Relaxed point defects in Os4Ti5 (P-3m1)

Each is one defect in a periodic cell, named by the atoms that it adds and removes. Nearby atoms may have rearranged, and its site needn't be the most stable one. Unless it was free, the lattice is the bulk crystal's, which may come from another functional.

One interstitial O atom (OOs32Ti40), relaxed in r2SCAN with the lattice free:
73
Lattice="4.3307 -7.501 0 0.0181 0.0104 16.4431 -0.0664 -15.0404 -16.4527" pbc="T T T"
Ti 2.126 -18.791 -13.817
Ti 2.121 -16.285 -12.677
Ti -0.037 -12.548 -12.677
Ti 2.154 -18.775 -10.883
Os 2.13 -16.299 -10.016
Os -0.044 -12.533 -10.016
Ti 2.124 -13.792 -9.116
Ti -0.027 -10.033 -9.109
Os 2.117 -18.796 -8.225
Os 2.136 -11.283 -8.226
Os -0.028 -7.534 -8.226
Ti 2.122 -16.294 -7.338
Ti -0.044 -12.542 -7.338
Os 2.127 -13.79 -6.438
Os -0.038 -10.039 -6.44
Ti 2.135 -11.284 -5.554
Ti -0.03 -7.535 -5.554
Os 4.282 -20.046 -4.621
Os 2.117 -16.297 -4.621
Os 4.307 -12.531 -4.617
Os 2.14 -8.782 -4.617
Ti 4.29 -17.542 -3.8
Ti 2.123 -13.792 -3.801
Ti 4.301 -15.036 -2.686
Ti 2.135 -11.284 -2.686
Os 4.279 -20.045 -1.865
Os 2.116 -16.299 -1.865
Os 4.31 -12.529 -1.868
Os 2.138 -8.783 -1.861
Ti 4.292 -17.54 -0.927
Ti 2.119 -13.794 -0.936
Ti 4.311 -10.022 -0.924
Ti 2.151 -6.281 -0.924
Os 4.294 -15.039 -0.038
Os 2.129 -11.288 -0.038
Os 4.286 -7.543 -0.045
Ti 0.024 -5.003 0.831
Ti 4.264 -20.032 0.857
Ti 2.12 -16.319 0.857
Ti 2.131 -8.787 0.876
Os 1.921 -13.909 1.7
Os -0.019 -10.028 1.817
Os 2.198 -6.268 1.812
Os 0.015 -2.487 1.812
O 3.493 -13.001 2.456
Ti 4.291 -14.961 2.637
Ti 2.195 -11.33 2.637
Ti 4.286 -7.543 2.641
Ti 2.147 -8.777 3.755
Ti 0.147 -4.931 3.944
Os -0.006 -10.021 4.579
Os 2.196 -6.274 4.622
Os 0.008 -2.486 4.622
Os 2.087 -13.813 4.659
Ti 2.155 -11.272 5.545
Ti -0.009 -7.523 5.545
Ti 0.012 -0.009 5.548
Os 2.161 -8.769 6.422
Os 0.01 -5.011 6.474
Ti 2.18 -6.264 7.341
Ti 0.01 -2.505 7.341
Os 0.015 -0.007 8.221
Ti 2.163 -8.768 9.107
Ti -0.004 -5.019 9.115
Os 2.17 -6.264 10.009
Os 0.004 -2.513 10.009
Ti 2.178 -3.759 10.896
Ti 0.012 -0.009 10.895
Ti 4.33 -10.015 12.648
Ti 2.167 -6.268 12.648
Ti 4.336 -7.514 13.764
Ti 2.177 -3.76 13.762
Os 2.183 -3.756 16.405
